Relaxed surfaces of CaAl2N2O (Cmc21)

Miller indices refer to the conventional cell with roughly a = 10.1 Å, b = 5.8 Å, c = 5.2 Å. A slab's termination, or an adsorbate's site, needn't be the most stable one. Unless it was free, the lattice is the bulk crystal's, which may come from another functional.

A (100) slab (12 Al, 6 Ca, 12 N and 6 O atoms), relaxed in r2SCAN with the first 12 atoms held:
36
Lattice="5.2132 0 0 0 5.8404 0 0 0 27.7401" pbc="T T F"
Ca 2.618 1.033 12.323
O 0.208 1.338 12.323
O 2.815 4.502 12.323
Ca 0.012 4.807 12.323
Al 5.152 2.006 14.041
Al 2.546 3.835 14.041
N 3.308 2.15 14.249
N 0.701 3.69 14.249
N 0.701 0.77 15.209
N 3.308 5.07 15.209
Al 2.546 0.915 15.417
Al 5.152 4.926 15.417
O 2.796 1.726 7.53
Ca 5.173 1.849 7.533
Ca 2.566 3.991 7.533
O 0.19 4.114 7.53
Al 2.529 0.964 9.192
Al 5.135 4.876 9.192
N 0.669 0.761 9.401
N 3.275 5.08 9.401
N 3.295 2.152 10.418
N 0.688 3.689 10.418
Al 5.141 2 10.608
Al 2.534 3.84 10.608
Ca 0 1.885 17.095
Ca 2.607 3.955 17.095
O 2.8 1.56 17.154
O 0.194 4.28 17.154
Al 2.528 0.888 18.94
Al 5.134 4.953 18.94
N 0.677 0.797 19.058
N 3.284 5.043 19.058
N 3.336 2.141 20.021
Al 5.116 2.112 20.034
N 0.73 3.7 20.021
Al 2.51 3.729 20.034

A (310) slab (16 Al, 8 Ca, 16 N and 8 O atoms), relaxed in r2SCAN:
48
Lattice="5.2132 0 0 0 9.9955 0 0 0 24.7626" pbc="T T F"
O 2.934 6.337 7.543
Ca 5.155 6.523 7.477
N 3.24 0.143 7.711
Al 4.952 0.134 8.046
Al 5.074 3.237 8.188
N 3.3 3.29 8.209
N 0.67 1.63 8.44
Al 2.542 1.629 8.496
Al 2.583 4.94 8.621
N 0.697 4.76 8.738
Ca 2.597 8.249 8.699
O 0.247 8.54 8.755
N 3.32 5.43 10.303
O 2.814 1.442 10.392
Al 5.156 5.226 10.417
Ca 0.006 1.66 10.746
Al 5.18 8.339 10.684
N 3.351 8.4 10.976
N 0.739 6.73 11.12
Al 2.576 6.746 11.349
Ca 2.636 3.531 11.393
Al 2.579 0.017 11.491
O 0.238 3.799 11.582
N 0.756 9.707 11.646
N 3.363 0.53 13.116
O 2.845 6.439 13.181
Al 5.185 0.226 13.272
Al 5.183 3.492 13.414
Ca 0.029 6.706 13.369
N 3.345 3.507 13.642
N 0.745 1.838 13.787
Ca 2.612 8.578 14.017
Al 2.573 1.898 14.079
Al 2.55 5.012 14.345
O 0.208 8.796 14.37
N 0.714 4.807 14.459
O 2.854 1.697 16.008
N 3.303 5.477 16.025
Ca 5.204 1.988 16.064
Al 5.189 5.297 16.141
N 3.277 8.607 16.323
Al 5.148 8.609 16.266
N 0.694 6.948 16.554
Al 2.467 7.001 16.575
Al 2.345 0.108 16.716
N 0.634 0.099 17.052
O 0.327 3.901 17.22
Ca 2.549 3.715 17.285
